Relaxed structures from a DFT study of Co(CO) adsorbed on Co/Si-terminated CoSi(100) precovered with 13.7 Si per nm²

They can include metastable forms and reference structures, such as a clean host or a free molecule. Learned potentials proposed many of the starting structures, and made any amorphous part.

A slab (CCo49OSi64), relaxed in rev-vdW-DF2 with the first 48 atoms held:
115
Lattice="12.4992 0 0 -3.1248 9.3744 0 0 0 25" pbc="T T F"
Co 0 2.219 6
Co 6.25 2.219 6
Co 3.125 5.344 6
Co 9.374 5.344 6
Co 0 8.469 6
Co 6.25 8.469 6
Si 0.983 0 6.055
Si 7.232 0 6.055
Si 4.107 3.125 6.055
Si 10.357 3.125 6.055
Si 0.983 6.25 6.055
Si 7.232 6.25 6.055
Si 4.687 0.58 6.874
Si 10.937 0.58 6.874
Co 2.468 1.562 6.929
Co 8.718 1.562 6.929
Si 1.562 3.704 6.874
Si 7.812 3.704 6.874
Co -0.657 4.687 6.929
Co 5.593 4.687 6.929
Si -1.562 6.829 6.874
Si 4.687 6.829 6.874
Co 2.468 7.812 6.929
Co 8.718 7.812 6.929
Co 4.687 2.468 8.21
Co 10.937 2.468 8.21
Co 1.562 5.593 8.21
Co 7.812 5.593 8.21
Co -1.562 8.718 8.21
Co 4.687 8.718 8.21
Si 0.58 1.562 8.264
Si 6.829 1.562 8.264
Si 3.704 4.687 8.264
Si 9.954 4.687 8.264
Si 0.58 7.812 8.264
Si 6.829 7.812 8.264
Co 5.344 0 9.139
Co 11.594 0 9.139
Si 3.125 0.983 9.084
Si 9.374 0.983 9.084
Co 2.219 3.125 9.139
Co 8.469 3.125 9.139
Si 0 4.107 9.084
Si 6.25 4.107 9.084
Co -0.906 6.25 9.139
Co 5.344 6.25 9.139
Si 3.125 7.232 9.084
Si 9.374 7.232 9.084
Co 0.01 2.228 10.409
Co 6.267 2.219 10.403
Co 3.109 5.333 10.434
Co 9.375 5.333 10.442
Co 6.253 8.447 10.421
Co -0.003 8.461 10.438
Si 0.99 0.02 10.51
Si 7.239 0.013 10.485
Si 4.119 3.124 10.46
Si 10.361 3.14 10.482
Si 0.976 6.25 10.5
Si 7.24 6.226 10.473
Si 4.694 0.58 11.261
Si 10.934 0.587 11.258
Si 1.543 3.712 11.303
Si 7.81 3.666 11.309
Co 5.62 4.696 11.349
Si 4.672 6.835 11.285
Si -1.567 6.858 11.301
Co 2.487 7.796 11.335
Co 8.757 7.8 11.3
Co 2.437 1.601 11.371
Co 8.695 1.568 11.368
Co -0.643 4.71 11.363
Co 4.71 2.459 12.565
Co 10.953 2.466 12.579
Si 3.74 4.607 12.622
Co 1.549 5.522 12.718
Co 7.798 5.458 12.675
Si 6.876 7.722 12.656
Co 4.726 8.716 12.663
Co -1.528 8.783 12.739
Si 0.586 1.627 12.84
Si 9.976 4.621 12.771
Si 0.606 7.766 12.776
Si 6.844 1.567 12.851
Si 3.223 0.949 13.445
Co 8.473 9.279 13.407
Si 9.488 0.917 13.471
Co 5.302 6.247 13.527
Co -0.987 6.285 13.51
Si 9.316 7.13 13.458
Si 3.096 7.245 13.537
Co 2.19 9.315 13.451
Si 6.169 3.97 13.624
Si -0.056 4.064 13.603
Co 2.276 3.133 13.757
Co 8.452 3.065 13.767
Si 2.729 5.172 14.778
Si 5.634 8.102 14.852
Si 8.305 5.245 14.958
Si 0.507 0.12 15.144
Si -0.882 7.885 15.16
Si 3.362 9.056 15.421
Si 7.387 1.931 15.648
Si 3.459 2.26 15.64
Si -1.894 5.772 15.64
Si 1.028 9.318 15.557
Si 7.479 9.357 15.568
Si 9.69 2.206 15.66
Si 5.947 5.527 15.689
Co 4.016 6.762 15.711
Si 1.15 2.36 15.752
Si -0.884 3.622 15.829
Si 5.543 3.294 16.079
C 3.619 6.688 17.415
O 3.334 6.642 18.535

A slab (CCo49OSi64), relaxed in rev-vdW-DF2 with the first 48 atoms held:
115
Lattice="12.4992 0 0 -3.1248 9.3744 0 0 0 25" pbc="T T F"
Co 0 2.219 6
Co 6.25 2.219 6
Co 3.125 5.344 6
Co 9.374 5.344 6
Co 0 8.469 6
Co 6.25 8.469 6
Si 0.983 0 6.055
Si 7.232 0 6.055
Si 4.107 3.125 6.055
Si 10.357 3.125 6.055
Si 0.983 6.25 6.055
Si 7.232 6.25 6.055
Si 4.687 0.58 6.874
Si 10.937 0.58 6.874
Co 2.468 1.562 6.929
Co 8.718 1.562 6.929
Si 1.562 3.704 6.874
Si 7.812 3.704 6.874
Co -0.657 4.687 6.929
Co 5.593 4.687 6.929
Si -1.562 6.829 6.874
Si 4.687 6.829 6.874
Co 2.468 7.812 6.929
Co 8.718 7.812 6.929
Co 4.687 2.468 8.21
Co 10.937 2.468 8.21
Co 1.562 5.593 8.21
Co 7.812 5.593 8.21
Co -1.562 8.718 8.21
Co 4.687 8.718 8.21
Si 0.58 1.562 8.264
Si 6.829 1.562 8.264
Si 3.704 4.687 8.264
Si 9.954 4.687 8.264
Si 0.58 7.812 8.264
Si 6.829 7.812 8.264
Co 5.344 0 9.139
Co 11.594 0 9.139
Si 3.125 0.983 9.084
Si 9.374 0.983 9.084
Co 2.219 3.125 9.139
Co 8.469 3.125 9.139
Si 0 4.107 9.084
Si 6.25 4.107 9.084
Co -0.906 6.25 9.139
Co 5.344 6.25 9.139
Si 3.125 7.232 9.084
Si 9.374 7.232 9.084
Co -0.005 2.21 10.419
Co 6.264 2.212 10.412
Co 3.138 5.341 10.417
Co 9.368 5.33 10.438
Co 0.003 8.467 10.426
Co 6.249 8.472 10.431
Si 0.987 0.011 10.503
Si 7.236 0.012 10.514
Si 4.116 3.136 10.479
Si 10.359 3.119 10.507
Si 7.23 6.245 10.469
Si 0.986 6.254 10.452
Si 4.708 0.577 11.272
Si 10.945 0.604 11.283
Si 1.555 3.67 11.274
Si 7.8 3.674 11.302
Co -0.662 4.691 11.341
Co 5.607 4.702 11.34
Si -1.561 6.844 11.293
Si 4.681 6.847 11.291
Co 2.501 7.788 11.342
Co 8.743 7.796 11.297
Co 2.452 1.575 11.37
Co 8.71 1.572 11.401
Co 1.549 5.49 12.547
Co 4.702 2.462 12.585
Co 7.795 5.5 12.65
Co 10.973 2.49 12.701
Si 9.972 4.642 12.737
Si 0.608 7.775 12.696
Si 6.862 7.772 12.703
Co 4.713 8.731 12.715
Co -1.517 8.767 12.704
Si 0.614 1.604 12.846
Si 3.725 4.681 12.75
Si 6.84 1.573 12.865
Si 9.34 7.136 13.439
Co 8.498 9.261 13.421
Si 3.246 0.919 13.457
Si 9.489 0.887 13.492
Co -0.933 6.278 13.489
Co 5.325 6.292 13.499
Co 2.227 9.242 13.457
Si 6.123 4.042 13.569
Si -0.013 4.131 13.579
Si 3.103 7.066 13.578
Co 2.248 3.13 13.695
Co 8.451 3.099 13.733
Si 8.126 5.109 14.901
Si 1.922 5.291 14.874
Si -2.416 9.181 15.045
Si 5.43 7.943 15.081
Si -0.496 7.74 15.253
Si 3.554 9.37 15.282
Si 10.226 5.948 15.434
Si 7.431 9.254 15.515
Si 4.309 0.047 15.589
Si 1.134 2.065 15.605
Si 3.412 2.319 15.614
Si 9.704 2.135 15.665
Si 7.403 2.223 15.688
Si -0.8 3.393 15.741
Co -0.177 5.539 15.84
Si 5.989 5.715 15.775
Si 5.427 3.488 15.921
C 0.363 5.647 17.486
O 0.724 5.724 18.584

A slab (CCo49OSi64), relaxed in rev-vdW-DF2 with the first 48 atoms held:
115
Lattice="12.4992 0 0 -3.1248 9.3744 0 0 0 25" pbc="T T F"
Co 0 2.219 6
Co 6.25 2.219 6
Co 3.125 5.344 6
Co 9.374 5.344 6
Co 0 8.469 6
Co 6.25 8.469 6
Si 0.983 0 6.055
Si 7.232 0 6.055
Si 4.107 3.125 6.055
Si 10.357 3.125 6.055
Si 0.983 6.25 6.055
Si 7.232 6.25 6.055
Si 4.687 0.58 6.874
Si 10.937 0.58 6.874
Co 2.468 1.562 6.929
Co 8.718 1.562 6.929
Si 1.562 3.704 6.874
Si 7.812 3.704 6.874
Co -0.657 4.687 6.929
Co 5.593 4.687 6.929
Si -1.562 6.829 6.874
Si 4.687 6.829 6.874
Co 2.468 7.812 6.929
Co 8.718 7.812 6.929
Co 4.687 2.468 8.21
Co 10.937 2.468 8.21
Co 1.562 5.593 8.21
Co 7.812 5.593 8.21
Co -1.562 8.718 8.21
Co 4.687 8.718 8.21
Si 0.58 1.562 8.264
Si 6.829 1.562 8.264
Si 3.704 4.687 8.264
Si 9.954 4.687 8.264
Si 0.58 7.812 8.264
Si 6.829 7.812 8.264
Co 5.344 0 9.139
Co 11.594 0 9.139
Si 3.125 0.983 9.084
Si 9.374 0.983 9.084
Co 2.219 3.125 9.139
Co 8.469 3.125 9.139
Si 0 4.107 9.084
Si 6.25 4.107 9.084
Co -0.906 6.25 9.139
Co 5.344 6.25 9.139
Si 3.125 7.232 9.084
Si 9.374 7.232 9.084
Co 0.014 2.222 10.407
Co 6.255 2.217 10.416
Co 3.12 5.341 10.445
Co 9.374 5.334 10.432
Co 0.006 8.464 10.435
Co 6.242 8.454 10.424
Si 0.993 0.012 10.501
Si 7.231 0.006 10.506
Si 4.111 3.143 10.498
Si 10.353 3.128 10.46
Si 0.984 6.244 10.49
Si 7.23 6.237 10.476
Si 4.702 0.589 11.278
Si 10.943 0.564 11.251
Si 1.571 3.707 11.296
Si 7.798 3.68 11.298
Co -0.653 4.697 11.319
Si -1.563 6.844 11.299
Si 4.69 6.845 11.286
Co 2.493 7.796 11.34
Co 8.754 7.785 11.308
Co 2.453 1.588 11.368
Co 8.688 1.567 11.371
Co 5.592 4.698 11.358
Co 10.922 2.428 12.552
Co 4.702 2.468 12.623
Co 7.807 5.502 12.649
Si 9.981 4.649 12.724
Co 1.537 5.505 12.7
Si 0.599 7.786 12.734
Si 6.867 7.772 12.706
Co -1.522 8.75 12.707
Co 4.716 8.742 12.716
Si 0.592 1.585 12.807
Si 3.726 4.68 12.827
Si 6.848 1.597 12.851
Si -0.129 3.938 13.44
Co 8.498 9.257 13.406
Si 3.218 0.909 13.465
Si 9.482 0.892 13.464
Co -0.952 6.239 13.517
Co 5.336 6.308 13.524
Si 3.176 7.098 13.499
Si 9.354 7.123 13.48
Co 2.237 9.28 13.466
Si 6.179 4.051 13.595
Co 2.244 3.086 13.713
Co 8.498 3.125 13.677
Si 8.316 5.213 14.907
Si 1.428 4.928 14.985
Co 1.437 7.184 14.983
Si 5.46 7.965 15.102
Si -2.514 9.369 15.065
Si 6.79 0.14 15.235
Si -0.836 7.728 15.284
Si 9.887 2.316 15.49
Si 7.437 9.348 15.515
Si 4.409 0.064 15.587
Si 3.486 2.326 15.583
Si 10.517 5.719 15.633
Si 7.556 2.321 15.715
Si 6.113 5.734 15.748
Si 1.199 2.171 15.757
Si -0.582 3.741 15.824
Si 5.523 3.509 15.948
C 2.231 6.907 16.517
O 2.734 6.705 17.543

A slab (CCo49OSi64), relaxed in rev-vdW-DF2 with the first 48 atoms held:
115
Lattice="12.4992 0 0 -3.1248 9.3744 0 0 0 25" pbc="T T F"
Co 0 2.219 6
Co 6.25 2.219 6
Co 3.125 5.344 6
Co 9.374 5.344 6
Co 0 8.469 6
Co 6.25 8.469 6
Si 0.983 0 6.055
Si 7.232 0 6.055
Si 4.107 3.125 6.055
Si 10.357 3.125 6.055
Si 0.983 6.25 6.055
Si 7.232 6.25 6.055
Si 4.687 0.58 6.874
Si 10.937 0.58 6.874
Co 2.468 1.562 6.929
Co 8.718 1.562 6.929
Si 1.562 3.704 6.874
Si 7.812 3.704 6.874
Co -0.657 4.687 6.929
Co 5.593 4.687 6.929
Si -1.562 6.829 6.874
Si 4.687 6.829 6.874
Co 2.468 7.812 6.929
Co 8.718 7.812 6.929
Co 4.687 2.468 8.21
Co 10.937 2.468 8.21
Co 1.562 5.593 8.21
Co 7.812 5.593 8.21
Co -1.562 8.718 8.21
Co 4.687 8.718 8.21
Si 0.58 1.562 8.264
Si 6.829 1.562 8.264
Si 3.704 4.687 8.264
Si 9.954 4.687 8.264
Si 0.58 7.812 8.264
Si 6.829 7.812 8.264
Co 5.344 0 9.139
Co 11.594 0 9.139
Si 3.125 0.983 9.084
Si 9.374 0.983 9.084
Co 2.219 3.125 9.139
Co 8.469 3.125 9.139
Si 0 4.107 9.084
Si 6.25 4.107 9.084
Co -0.906 6.25 9.139
Co 5.344 6.25 9.139
Si 3.125 7.232 9.084
Si 9.374 7.232 9.084
Co 0.013 2.223 10.413
Co 6.254 2.217 10.422
Co 3.122 5.33 10.433
Co 9.375 5.337 10.426
Co 0.001 8.459 10.428
Co 6.251 8.463 10.426
Si 0.983 0.014 10.495
Si 7.24 0.009 10.507
Si 4.115 3.121 10.479
Si 10.36 3.134 10.481
Si 0.981 6.238 10.485
Si 7.234 6.247 10.475
Si 4.704 0.582 11.265
Si 10.942 0.591 11.273
Si 1.556 3.692 11.314
Si 7.808 3.684 11.307
Co -0.653 4.692 11.344
Co 5.619 4.684 11.328
Si -1.569 6.837 11.29
Si 4.688 6.842 11.292
Co 2.498 7.788 11.315
Co 8.734 7.806 11.314
Co 2.452 1.577 11.358
Co 8.705 1.578 11.371
Co 10.957 2.473 12.595
Co 7.822 5.514 12.636
Co 4.729 2.458 12.656
Si 3.75 4.647 12.668
Co 1.545 5.516 12.661
Si 0.621 7.746 12.737
Si 6.855 7.785 12.733
Co -1.559 8.725 12.681
Co 4.738 8.755 12.705
Si 0.592 1.606 12.844
Si 6.866 1.583 12.835
Si 9.987 4.641 12.762
Si 3.172 0.813 13.384
Co 2.239 9.273 13.414
Co 8.485 9.287 13.446
Si 9.48 0.948 13.485
Co -0.946 6.278 13.501
Co 5.321 6.267 13.493
Si 9.337 7.144 13.47
Si 3.133 7.208 13.503
Si -0.013 4.065 13.565
Si 6.19 4.063 13.593
Co 2.258 3.103 13.685
Co 8.407 3.139 13.737
Si 2.671 5.315 14.824
Si 4.17 2.324 14.944
Si 8.415 5.261 14.932
Si -0.871 7.906 15.135
Si 0.478 0.172 15.237
Si 5.432 7.833 15.183
Si 3.54 9.345 15.294
Si 1.134 9.327 15.533
Si 7.368 9.284 15.52
Si -1.804 5.706 15.639
Si 9.553 2.152 15.685
Si 7.215 2.312 15.709
Si 1.217 2.467 15.718
Si -0.959 3.484 15.733
Si 6.153 5.593 15.658
Co 2.986 3.719 16.256
Si 5.337 3.615 16.653
C 2.424 4.348 17.792
O 2.043 4.761 18.804
